Relaxed structures from a DFT study of interstitial H near the interface of SiO2 on the polar faces of 4H-SiC

They can include metastable forms and reference structures, such as a clean host or a free molecule. Learned potentials proposed many of the starting structures, and made any amorphous part.

A periodic cell (C91H9O63Si120, charge -1), relaxed in r2SCAN:
283
Lattice="11.0972 0 0 -0.4268 11.089 0 -0.8096 0.6209 25.9901" pbc="T T T"
C 4.057 4.632 0.506
C 4.927 1.632 0.647
C 3.167 7.621 0.629
C 7.957 1.036 0.735
C 0.968 5.296 0.728
C 6.154 6.859 0.699
C 8.271 9.023 0.699
C 10.847 0.107 0.761
C 1.882 2.378 0.756
C 10.01 3.047 0.782
C 7.029 3.886 0.773
C 9.179 6.063 0.813
C 0.179 8.285 0.798
C 5.3 9.812 0.78
C 2.314 10.556 0.754
Si 3.62 2.895 1.239
Si 2.75 5.849 1.176
Si 6.593 2.172 1.349
Si 5.736 5.126 1.298
Si 4.874 8.082 1.337
Si 1.891 8.814 1.345
Si 7.029 10.317 1.275
Si 1.456 0.657 1.38
Si 0.602 3.575 1.386
Si 8.733 4.314 1.391
Si -0.229 6.582 1.435
Si 7.85 7.317 1.355
Si 9.979 9.495 1.379
Si 4.03 11.038 1.364
Si 9.629 1.36 1.496
C 2.748 5.84 3.123
C 6.592 2.148 3.231
C 3.617 2.896 3.159
C 5.725 5.109 3.192
C 7.872 7.317 3.233
C 4.876 8.069 3.215
C 1.902 8.802 3.229
C 7.031 10.308 3.189
C 4.032 11.033 3.237
C 1.466 0.665 3.255
C 9.6 1.384 3.325
C 0.615 3.606 3.259
C 8.732 4.355 3.258
C -0.225 6.57 3.284
C 9.996 9.518 3.256
Si 5.307 3.385 3.845
Si 2.338 4.123 3.825
Si 4.445 6.338 3.829
Si 6.588 8.568 3.843
Si 6.168 0.426 3.864
Si 3.182 1.176 3.86
Si 0.208 1.893 3.923
Si 8.298 2.631 3.89
Si 10.442 4.843 3.893
Si 7.435 5.592 3.859
Si 1.493 7.069 3.855
Si 9.579 7.802 3.893
Si 3.604 9.304 3.869
Si 0.616 10.024 3.884
Si 8.724 10.748 3.903
C 6.169 0.416 5.749
C 5.312 3.38 5.739
C 2.341 4.125 5.73
C 7.439 5.596 5.746
C 4.451 6.342 5.728
C 1.491 7.07 5.744
C 6.587 8.565 5.737
C 3.182 1.171 5.755
C 0.2 1.896 5.79
C 8.301 2.633 5.762
C 10.439 4.851 5.765
C 9.582 7.807 5.771
C 3.605 9.302 5.757
C 0.619 10.028 5.772
C 8.722 10.754 5.779
Si 1.48 0.668 6.411
Si 9.579 1.396 6.394
Si 6.591 2.14 6.375
Si 3.611 2.892 6.394
Si 0.636 3.63 6.383
Si 8.726 4.362 6.379
Si 5.726 5.11 6.371
Si 2.76 5.842 6.392
Si -0.219 6.578 6.38
Si 7.861 7.327 6.374
Si 4.881 8.066 6.382
Si 1.905 8.795 6.395
Si 10.009 9.532 6.41
Si 7.013 10.278 6.406
Si 4.035 11.025 6.398
C 6.593 2.134 8.241
C 0.639 3.634 8.25
C 8.73 4.363 8.25
C 5.723 5.113 8.247
C 7.858 7.336 8.245
C 1.478 0.672 8.29
C 9.579 1.395 8.26
C 3.613 2.886 8.28
C 2.757 5.841 8.284
C -0.215 6.585 8.252
C 4.883 8.066 8.27
C 1.905 8.795 8.275
C 10.009 9.538 8.288
C 7.012 10.283 8.29
C 4.035 11.022 8.282
Si 6.991 3.861 8.845
Si 9.16 6.118 8.84
Si 7.875 0.923 8.924
Si 4.899 1.657 8.932
Si 1.904 2.407 8.929
Si 10.039 3.111 8.86
Si 4.03 4.603 8.946
Si 1.051 5.347 8.921
Si 6.158 6.833 8.904
Si 3.185 7.566 8.93
Si 0.198 8.306 8.915
Si 8.294 9.051 8.919
Si 5.304 9.789 8.946
Si 2.33 10.523 8.924
Si -0.662 11.27 8.929
C 10.042 3.102 10.72
C 6.986 3.858 10.694
C 9.159 6.126 10.687
C 7.886 0.926 10.833
C 4.937 1.661 10.811
C 1.872 2.429 10.804
C 4.026 4.581 10.837
C 1.045 5.348 10.829
C 6.159 6.831 10.799
C 3.187 7.564 10.833
C 0.19 8.3 10.805
C 8.292 9.05 10.812
C 5.292 9.8 10.835
C 2.314 10.506 10.791
C -0.658 11.28 10.81
Si 8.727 4.36 11.117
Si 1.528 0.7 11.445
Si 6.608 2.168 11.444
Si 5.747 5.083 11.399
Si -0.26 6.568 11.412
Si 7.873 7.305 11.402
Si 1.897 8.805 11.432
Si 10.016 9.557 11.413
Si 7.001 10.285 11.448
Si 9.595 1.423 11.46
Si 0.601 3.625 11.462
Si 2.77 5.826 11.464
Si 4.894 8.079 11.471
Si 3.957 11.084 11.518
Si 3.577 2.768 11.551
C 8.734 4.345 12.841
C 1.409 0.669 13.312
C 5.815 5.087 13.288
C -0.29 6.539 13.318
C 7.896 7.277 13.304
C 1.876 8.809 13.315
C 10.014 9.559 13.291
C 7.023 10.282 13.346
Si 3.193 1.185 13.416
C 9.572 1.46 13.449
C 6.604 2.179 13.393
C 0.561 3.629 13.429
C 2.771 5.874 13.375
C 4.914 8.05 13.423
C 4.058 10.931 13.449
C 3.584 3.008 13.533
Si 7.629 5.445 13.811
Si 8.341 2.881 13.889
Si 10.192 4.795 13.868
Si 4.543 6.297 13.929
Si 1.418 7.085 13.908
Si 9.59 7.819 13.865
Si 0.613 10.054 13.918
Si 8.727 10.783 13.942
Si 6.166 0.422 13.977
Si 0.212 1.879 14.02
Si 5.337 3.427 13.984
Si 6.651 8.532 13.976
Si 2.245 4.213 14.067
Si 3.563 9.221 14.053
C 8.71 4.412 15.164
H 1.258 7.158 15.358
O 9.529 7.95 15.505
O 6.073 0.451 15.61
O 5.545 3.624 15.63
O 4.764 6.162 15.573
O 6.976 8.574 15.621
O 0.683 10.216 15.576
O 8.729 10.528 15.587
O 0.401 1.665 15.696
O 1.933 4.511 15.689
O 3.314 8.939 15.681
O 2.94 1.066 15.807
Si 8.477 9.014 16.144
Si 1.469 0.546 16.29
H 8.688 4.455 16.25
H 3.615 1.283 16.477
Si 5.171 4.915 16.528
H 10.357 1.764 17.08
Si 2.377 5.138 17.111
Si 3.064 8.246 17.128
Si 6.216 0.75 17.161
O 2.426 6.753 17.152
O 7.394 1.818 17.387
O 3.858 4.549 17.412
O 4.822 1.462 17.709
O 6.245 5.3 17.678
O 8.732 8.968 17.723
O 4.528 8.173 17.806
O 9.98 1.544 17.947
O 6.035 10.427 17.925
O 1.119 11.493 17.904
O 2.096 9.12 18.1
Si 8.589 2.171 18.413
O 1.489 4.585 18.354
O 8.713 3.79 18.554
O 8.93 6.496 18.736
Si 5.548 9.062 18.663
Si 8.366 8.003 18.959
Si 1.444 10.309 18.981
Si 4.532 2.217 19.143
O 6.755 8.072 19.073
O 2.971 2.593 19.298
Si 5.858 5.038 19.263
O 5.479 3.471 19.408
Si 8.679 5.092 19.516
Si 1.864 3.707 19.67
O 0.045 9.959 19.696
O 8.163 1.458 19.804
H 4.795 5.909 19.756
O 4.808 9.523 20.014
O 4.975 1.133 20.244
O 0.506 3.009 20.216
O 7.197 5.231 20.158
O 2.473 10.679 20.207
O 8.998 8.6 20.311
O 9.776 4.883 20.68
Si 4.034 10.758 20.682
O 2.428 4.646 20.898
Si 10.06 9.682 20.857
Si 8.665 1.175 21.305
Si -0.532 3.617 21.317
O 9.25 10.996 21.344
O 9.512 2.487 21.755
O 1.045 6.705 21.76
O -0.266 9.021 22.119
O 7.34 0.943 22.226
Si 1.647 5.255 22.189
O 4.501 10.698 22.231
O 0.403 4.229 22.514
Si 0.184 7.63 22.777
Si 5.614 11.533 23.082
O 9.957 6.779 23.205
O 2.529 5.525 23.517
O 5.221 1.583 23.847
O 8.827 4.451 24.098
O 1.136 7.906 24.06
O 4.085 3.7 24.22
O 9.768 2.03 24.32
O 5.077 5.986 24.312
O 3.931 8.176 24.269
O 6.672 8.244 24.277
O 2.378 10.107 24.33
O 8.699 10.379 24.331
O 6.149 10.645 24.305
O -0.005 11.232 24.331
O 2.619 1.573 24.362
Si 9.583 5.867 24.479
Si 3.673 5.178 24.617
Si 4.064 2.207 24.761
Si 5.317 7.509 24.825
Si 2.438 8.554 24.775
Si 7.31 9.668 24.84
Si 1.494 11.312 24.906
Si 9.63 11.622 24.892
Si 8.797 3.116 25.05
O 7.447 2.132 25.323
O -0.098 5.66 25.286
O 8.539 6.757 25.352
H 0.991 3.012 25.651
H 6.252 4.495 25.669
H -0.65 8.861 25.693
H 4.458 10.443 25.678

A periodic cell (C91H9O63Si120, net moment 1 μB), relaxed in r2SCAN:
283
Lattice="11.0972 0 0 -0.4268 11.089 0 -0.8096 0.6209 25.9901" pbc="T T T"
C 4.053 4.632 0.506
C 4.923 1.632 0.647
C 3.163 7.622 0.627
C 7.953 1.037 0.735
C 0.964 5.298 0.727
C 6.15 6.86 0.699
C 8.267 9.025 0.698
C 10.843 0.108 0.761
C 1.878 2.378 0.758
C 10.006 3.048 0.783
C 7.025 3.886 0.776
C 9.176 6.063 0.813
C 0.175 8.285 0.801
C 5.296 9.813 0.781
C 2.31 10.556 0.756
Si 3.618 2.895 1.234
Si 2.746 5.85 1.17
Si 6.588 2.171 1.346
Si 5.731 5.126 1.293
Si 7.846 7.318 1.349
Si 4.869 8.082 1.331
Si 1.888 8.814 1.341
Si 7.026 10.318 1.269
Si 1.452 0.657 1.377
Si 0.598 3.575 1.382
Si 8.73 4.314 1.388
Si -0.233 6.582 1.434
Si 9.975 9.496 1.374
Si 4.026 11.039 1.36
Si 9.625 1.361 1.493
C 2.743 5.839 3.126
C 6.587 2.147 3.234
C 3.612 2.895 3.163
C 5.721 5.108 3.195
C 7.868 7.316 3.233
C 4.871 8.068 3.216
C 1.898 8.801 3.231
C 7.027 10.308 3.191
C 4.027 11.032 3.24
C 1.461 0.664 3.258
C 9.595 1.384 3.329
C 0.611 3.605 3.261
C 8.728 4.352 3.262
C -0.229 6.568 3.288
C 9.992 9.517 3.257
Si 5.302 3.383 3.842
Si 2.333 4.122 3.821
Si 4.441 6.337 3.824
Si 6.584 8.567 3.836
Si 6.164 0.425 3.86
Si 3.177 1.175 3.856
Si 0.203 1.891 3.92
Si 8.291 2.628 3.89
Si 10.438 4.84 3.891
Si 7.431 5.591 3.854
Si 1.49 7.068 3.851
Si 9.575 7.8 3.888
Si 3.599 9.303 3.865
Si 0.611 10.022 3.879
Si 8.719 10.747 3.897
C 5.306 3.377 5.745
C 2.336 4.122 5.735
C 7.435 5.592 5.747
C 4.447 6.339 5.73
C 1.486 7.07 5.749
C 6.583 8.562 5.737
C 6.163 0.414 5.755
C 3.177 1.169 5.761
C 0.194 1.893 5.795
C 8.29 2.628 5.771
C 10.436 4.846 5.771
C 9.578 7.804 5.771
C 3.601 9.3 5.761
C 0.615 10.026 5.775
C 8.717 10.751 5.78
Si 1.475 0.665 6.406
Si 9.572 1.392 6.389
Si 6.579 2.134 6.381
Si 3.606 2.889 6.389
Si 0.633 3.625 6.384
Si 8.721 4.358 6.376
Si 5.723 5.108 6.364
Si 2.756 5.84 6.385
Si -0.223 6.575 6.375
Si 7.858 7.324 6.366
Si 4.878 8.063 6.374
Si 1.901 8.795 6.392
Si 10.004 9.528 6.402
Si 7.008 10.274 6.398
Si 4.03 11.022 6.393
C 5.72 5.11 8.249
C 7.856 7.33 8.243
C 1.473 0.668 8.297
C 9.571 1.39 8.263
C 6.575 2.125 8.265
C 3.607 2.884 8.29
C 0.638 3.626 8.264
C 8.724 4.356 8.254
C 2.753 5.84 8.285
C -0.219 6.58 8.252
C 4.88 8.062 8.271
C 1.901 8.795 8.284
C 10.005 9.534 8.287
C 7.008 10.278 8.291
C 4.028 11.019 8.291
Si 6.986 3.857 8.846
Si 9.156 6.113 8.835
Si 7.868 0.916 8.922
Si 4.876 1.65 8.946
Si 1.904 2.399 8.931
Si 10.033 3.105 8.858
Si 4.027 4.607 8.925
Si 1.047 5.345 8.918
Si 6.158 6.83 8.897
Si 3.183 7.564 8.924
Si 0.191 8.299 8.908
Si 8.29 9.044 8.911
Si 5.302 9.782 8.929
Si 2.326 10.521 8.923
Si -0.67 11.265 8.915
C 10.044 3.094 10.72
C 6.978 3.847 10.698
C 9.155 6.118 10.686
C 7.872 0.921 10.834
C 1.901 2.408 10.839
C 4.032 4.608 10.834
C 1.045 5.342 10.83
C 6.16 6.829 10.796
C 3.187 7.566 10.832
C 0.186 8.294 10.799
C 8.288 9.044 10.807
C 5.303 9.782 10.837
C 2.321 10.522 10.813
C -0.674 11.273 10.808
C 4.874 1.648 10.877
Si 8.725 4.354 11.116
Si 1.466 0.674 11.421
Si 5.765 5.091 11.403
Si -0.264 6.56 11.41
Si 7.875 7.298 11.403
Si 1.889 8.797 11.43
Si 10.007 9.541 11.408
Si 9.581 1.425 11.463
Si 6.6 2.162 11.462
Si 3.595 2.899 11.511
Si 0.597 3.62 11.468
Si 2.758 5.842 11.469
Si 4.895 8.058 11.478
Si 7.013 10.278 11.454
Si 4.015 10.996 11.493
C 8.732 4.338 12.841
C 1.47 0.676 13.279
C 5.809 5.079 13.284
C -0.292 6.532 13.314
C 7.893 7.271 13.302
C 1.869 8.792 13.304
C 10.009 9.557 13.278
C 7.014 10.279 13.344
C 9.578 1.452 13.442
C 6.614 2.175 13.395
C 0.559 3.624 13.424
C 2.777 5.856 13.379
C 4.913 8.052 13.425
C 4.013 10.977 13.42
C 3.578 2.918 13.475
Si 7.63 5.437 13.817
Si 8.349 2.878 13.898
Si 10.189 4.792 13.869
Si 4.549 6.294 13.947
Si 1.413 7.07 13.915
Si 9.589 7.814 13.865
Si 0.611 10.042 13.897
Si 8.723 10.779 13.943
Si 6.163 0.428 13.982
Si 3.156 1.146 13.977
Si 0.218 1.872 14.007
Si 5.344 3.41 13.976
Si 6.656 8.527 13.985
Si 3.545 9.208 14.048
Si 2.241 4.191 14.058
C 8.713 4.406 15.166
H 1.249 7.141 15.362
O 9.534 7.951 15.497
O 0.665 10.207 15.544
O 6.058 0.447 15.601
O 2.946 1.034 15.612
O 5.515 3.618 15.608
O 4.793 6.152 15.578
O 6.986 8.573 15.62
O 8.734 10.528 15.577
O 0.419 1.655 15.67
O 1.99 4.464 15.677
O 3.294 8.912 15.659
Si 8.488 9.018 16.149
Si 1.519 0.539 16.235
H 8.693 4.446 16.252
Si 5.184 4.898 16.544
H 10.432 1.772 17.127
Si 2.397 5.112 17.115
O 2.453 6.725 17.108
Si 3.052 8.236 17.133
Si 6.257 0.784 17.156
O 7.519 1.782 17.288
O 3.877 4.543 17.429
H 3.614 10.701 17.365
O 4.967 1.587 17.748
O 6.27 5.26 17.681
O 8.767 8.981 17.715
O 4.52 8.207 17.8
O 1.213 11.483 17.835
O 6.095 10.443 17.896
O 10.063 1.571 17.999
O 2.006 9.036 18.088
O 1.492 4.567 18.34
Si 8.633 2.172 18.394
O 8.719 3.796 18.528
Si 5.575 9.088 18.636
O 8.96 6.502 18.703
Si 8.388 8.004 18.943
Si 1.457 10.3 18.949
O 6.774 8.072 19.017
Si 4.566 2.256 19.175
O 2.99 2.596 19.294
Si 5.882 5.074 19.286
O 5.457 3.536 19.523
Si 8.708 5.1 19.492
Si 1.876 3.697 19.669
H 4.845 6.001 19.73
O 0.042 10.031 19.67
O 8.154 1.47 19.775
O 4.871 9.552 20.001
O 0.524 2.993 20.219
O 7.238 5.269 20.151
O 2.503 10.64 20.162
O 4.965 1.152 20.274
O 9.019 8.607 20.291
O 9.81 4.885 20.647
Si 4.053 10.759 20.669
Si 10.068 9.706 20.834
O 2.427 4.657 20.887
Si 8.652 1.185 21.282
Si -0.523 3.613 21.306
O 9.235 11.004 21.326
O 9.503 2.496 21.735
O 1.044 6.71 21.756
O -0.252 9.034 22.088
O 7.329 0.948 22.208
Si 1.644 5.26 22.181
O 4.499 10.681 22.226
O 0.403 4.231 22.508
Si 0.182 7.644 22.762
Si 5.609 11.528 23.068
O 9.956 6.797 23.204
O 2.526 5.526 23.513
O 5.213 1.573 23.842
O 8.826 4.459 24.1
O 1.13 7.921 24.052
O 4.09 3.7 24.223
O 9.761 2.032 24.317
O 5.076 5.986 24.314
O 3.928 8.177 24.269
O 6.67 8.244 24.279
O 2.383 10.114 24.335
O 8.7 10.376 24.332
O 6.152 10.65 24.298
O -0.008 11.233 24.332
O 2.611 1.581 24.367
Si 9.584 5.876 24.473
Si 3.67 5.178 24.61
Si 4.062 2.205 24.754
Si 5.314 7.51 24.821
Si 2.434 8.559 24.767
Si 7.307 9.67 24.834
Si 1.492 11.316 24.904
Si 9.626 11.624 24.886
Si 8.793 3.12 25.045
O 7.441 2.137 25.326
O -0.099 5.663 25.286
O 8.542 6.763 25.354
H 0.987 3.011 25.653
H 6.248 4.495 25.671
H -0.653 8.859 25.696
H 4.454 10.445 25.678

A periodic cell (C91H9O63Si120, charge -1), relaxed in r2SCAN:
283
Lattice="11.0972 0 0 -0.4268 11.089 0 -0.8096 0.6209 25.9901" pbc="T T T"
C 4.064 4.639 0.5
C 4.935 1.638 0.648
C 3.173 7.627 0.623
C 7.965 1.047 0.734
C 0.976 5.304 0.726
C 6.163 6.867 0.698
C 8.287 9.024 0.713
C 10.855 0.112 0.763
C 1.889 2.384 0.757
C 10.018 3.053 0.784
C 7.035 3.892 0.775
C 9.188 6.068 0.81
C 0.188 8.291 0.802
C 5.305 9.818 0.782
C 2.321 10.564 0.756
Si 3.629 2.902 1.229
Si 2.757 5.857 1.166
Si 6.598 2.177 1.346
Si 5.74 5.133 1.289
Si 4.879 8.087 1.328
Si 1.901 8.821 1.338
Si 7.038 10.323 1.261
Si 1.463 0.663 1.376
Si 0.609 3.581 1.38
Si 8.741 4.319 1.385
Si -0.221 6.587 1.432
Si 7.858 7.321 1.353
Si 9.99 9.5 1.379
Si 4.036 11.045 1.359
Si 9.638 1.366 1.49
C 2.752 5.844 3.123
C 6.595 2.152 3.234
C 3.62 2.9 3.16
C 5.729 5.113 3.191
C 7.876 7.318 3.234
C 4.879 8.073 3.214
C 1.907 8.806 3.229
C 7.035 10.313 3.187
C 4.036 11.037 3.24
C 1.47 0.67 3.258
C 9.603 1.388 3.327
C 0.62 3.61 3.26
C 8.736 4.357 3.259
C -0.22 6.573 3.286
C 10.003 9.522 3.26
Si 5.31 3.388 3.841
Si 2.341 4.127 3.82
Si 4.449 6.342 3.822
Si 1.498 7.073 3.849
Si 6.592 8.572 3.834
Si 6.172 0.429 3.859
Si 3.186 1.18 3.855
Si 0.211 1.896 3.918
Si 8.299 2.633 3.887
Si 10.446 4.845 3.889
Si 7.438 5.594 3.853
Si 9.583 7.804 3.888
Si 3.607 9.307 3.864
Si 0.621 10.027 3.88
Si 8.726 10.751 3.896
C 5.311 3.381 5.742
C 2.342 4.126 5.732
C 7.439 5.595 5.744
C 4.452 6.344 5.727
C 1.492 7.073 5.746
C 6.588 8.565 5.734
C 6.168 0.417 5.752
C 3.183 1.173 5.758
C 0.199 1.897 5.792
C 8.295 2.632 5.767
C 10.441 4.849 5.767
C 9.582 7.807 5.769
C 3.606 9.304 5.759
C 0.621 10.029 5.773
C 8.722 10.755 5.777
Si 1.48 0.669 6.405
Si 9.576 1.395 6.387
Si 6.583 2.138 6.379
Si 3.611 2.893 6.389
Si 0.638 3.629 6.382
Si 8.725 4.361 6.374
Si 5.727 5.111 6.364
Si 2.761 5.844 6.385
Si -0.218 6.578 6.373
Si 7.862 7.327 6.365
Si 4.882 8.067 6.375
Si 1.906 8.798 6.392
Si 10.008 9.531 6.4
Si 7.012 10.278 6.397
Si 4.036 11.026 6.393
C 8.726 4.359 8.248
C 5.721 5.112 8.246
C -0.216 6.583 8.247
C 7.856 7.333 8.239
C 1.476 0.671 8.291
C 9.572 1.393 8.256
C 6.576 2.128 8.26
C 3.61 2.886 8.286
C 0.64 3.63 8.258
C 2.756 5.843 8.281
C 4.882 8.065 8.269
C 1.904 8.797 8.28
C 10.006 9.536 8.281
C 7.008 10.28 8.287
C 4.031 11.021 8.288
Si 6.987 3.859 8.844
Si 9.158 6.115 8.833
Si 7.868 0.918 8.92
Si 4.877 1.652 8.949
Si 1.906 2.403 8.929
Si 10.034 3.109 8.854
Si 4.028 4.608 8.928
Si 1.05 5.349 8.917
Si 6.158 6.832 8.898
Si 3.185 7.566 8.927
Si 0.194 8.302 8.907
Si 8.29 9.047 8.909
Si 5.302 9.784 8.933
Si 2.329 10.523 8.923
Si -0.669 11.267 8.911
C 10.043 3.098 10.71
C 6.976 3.848 10.693
C 9.155 6.121 10.679
C 7.868 0.921 10.824
C 1.9 2.411 10.828
C 4.03 4.607 10.834
C 1.047 5.347 10.821
C 6.156 6.829 10.794
C 3.186 7.567 10.831
C 0.188 8.297 10.793
C 8.285 9.045 10.799
C 5.299 9.783 10.838
C 2.323 10.523 10.807
C -0.676 11.275 10.795
C 4.871 1.648 10.876
Si 8.724 4.356 11.112
Si 1.466 0.675 11.413
Si 5.762 5.091 11.406
Si -0.263 6.563 11.408
Si 7.873 7.299 11.401
Si 1.89 8.8 11.436
Si 10.004 9.544 11.399
Si 9.577 1.426 11.456
Si 6.598 2.162 11.463
Si 3.589 2.896 11.519
Si 0.597 3.626 11.46
Si 2.759 5.844 11.475
Si 4.892 8.058 11.488
Si 7.009 10.281 11.454
Si 4.012 10.998 11.506
C 8.728 4.34 12.834
C 1.466 0.677 13.254
C 5.806 5.074 13.283
C -0.293 6.535 13.305
C 7.889 7.269 13.292
C 1.867 8.797 13.307
C 10.001 9.558 13.258
C 7.007 10.281 13.339
C 9.571 1.454 13.413
C 6.611 2.173 13.388
C 0.555 3.633 13.396
C 2.777 5.858 13.381
C 4.908 8.05 13.433
C 4.007 10.979 13.432
C 3.567 2.912 13.48
Si 7.627 5.435 13.815
Si 8.35 2.876 13.892
Si 10.187 4.791 13.86
Si 1.411 7.075 13.919
Si 9.586 7.818 13.852
Si 0.599 10.052 13.888
Si 8.721 10.781 13.933
Si 6.158 0.431 13.997
Si 3.134 1.136 14.008
Si 0.213 1.879 13.979
Si 5.335 3.402 13.973
Si 4.553 6.29 13.963
Si 6.653 8.528 13.982
Si 2.231 4.191 14.058
Si 3.54 9.214 14.076
C 8.713 4.402 15.158
H 1.242 7.146 15.364
O 9.53 7.946 15.478
O 0.61 10.225 15.516
O 6.065 0.47 15.613
O 2.897 0.999 15.629
O 0.407 1.705 15.599
O 5.505 3.59 15.601
O 4.825 6.128 15.587
O 6.985 8.565 15.609
O 8.723 10.521 15.557
O 1.972 4.482 15.668
O 3.306 8.935 15.682
Si 8.488 9.016 16.136
Si 1.42 0.567 16.244
H 8.701 4.429 16.244
Si 5.177 4.858 16.555
Si 2.39 5.131 17.108
O 2.479 6.736 17.087
Si 6.269 0.784 17.181
Si 3.03 8.274 17.175
O 7.54 1.774 17.31
O 3.856 4.527 17.419
O 6.266 5.149 17.707
O 8.773 8.964 17.692
O 1.356 0.436 17.822
O 5.001 1.579 17.795
O 4.505 8.243 17.844
O 9.971 1.391 17.942
O 6.089 10.433 17.893
O 1.949 9.036 18.084
H -0.255 1.208 18.318
O 1.481 4.595 18.336
Si 8.657 2.125 18.425
O 8.827 3.752 18.534
H 2.989 11.101 18.563
O 8.932 6.482 18.718
Si 5.583 9.099 18.68
Si 8.419 8.012 18.945
O 6.804 8.091 19.045
Si 1.713 10.429 18.989
Si 4.506 2.154 19.228
O 2.938 2.574 19.267
Si 5.866 4.964 19.314
Si 8.718 5.065 19.486
O 5.382 3.457 19.6
Si 1.864 3.7 19.646
H 4.87 5.943 19.742
O 0.175 10.195 19.698
O 8.09 1.52 19.83
O 7.243 5.149 20.148
O 4.943 9.561 20.067
O 0.497 3.005 20.189
O 9.148 8.638 20.227
O 4.801 1.081 20.386
O 2.447 10.289 20.59
O 9.806 4.899 20.671
Si -0.912 9.768 20.775
Si 4.002 10.642 20.808
O 2.421 4.646 20.875
Si 8.668 1.183 21.297
Si -0.524 3.621 21.306
O 9.256 11.013 21.295
O 9.524 2.495 21.753
O 1.054 6.711 21.753
O -0.234 9.06 22.084
Si 1.65 5.261 22.167
O 7.382 0.95 22.275
O 4.606 10.596 22.326
O 0.416 4.228 22.506
Si 0.198 7.672 22.737
Si 5.659 11.523 23.113
O 9.976 6.815 23.202
O 2.542 5.521 23.501
O 5.232 1.577 23.849
O 1.142 7.926 24.045
O 8.84 4.473 24.104
O 4.119 3.709 24.231
O 9.77 2.036 24.328
O 5.093 5.997 24.313
O 3.937 8.18 24.273
O 6.676 8.269 24.278
O 2.402 10.125 24.345
O 8.737 10.361 24.346
O 0.01 11.25 24.334
O 2.626 1.596 24.373
O 6.204 10.706 24.394
Si 9.601 5.894 24.463
Si 3.685 5.187 24.599
Si 4.083 2.211 24.751
Si 5.326 7.523 24.817
Si 2.441 8.566 24.757
Si 7.338 9.674 24.853
Si 1.509 11.327 24.9
Si 9.642 11.627 24.886
Si 8.804 3.132 25.044
O 7.445 2.162 25.329
O -0.088 5.668 25.287
O 8.556 6.777 25.352
H 0.997 3.016 25.652
H 6.255 4.498 25.671
H -0.643 8.866 25.696
H 4.459 10.449 25.68
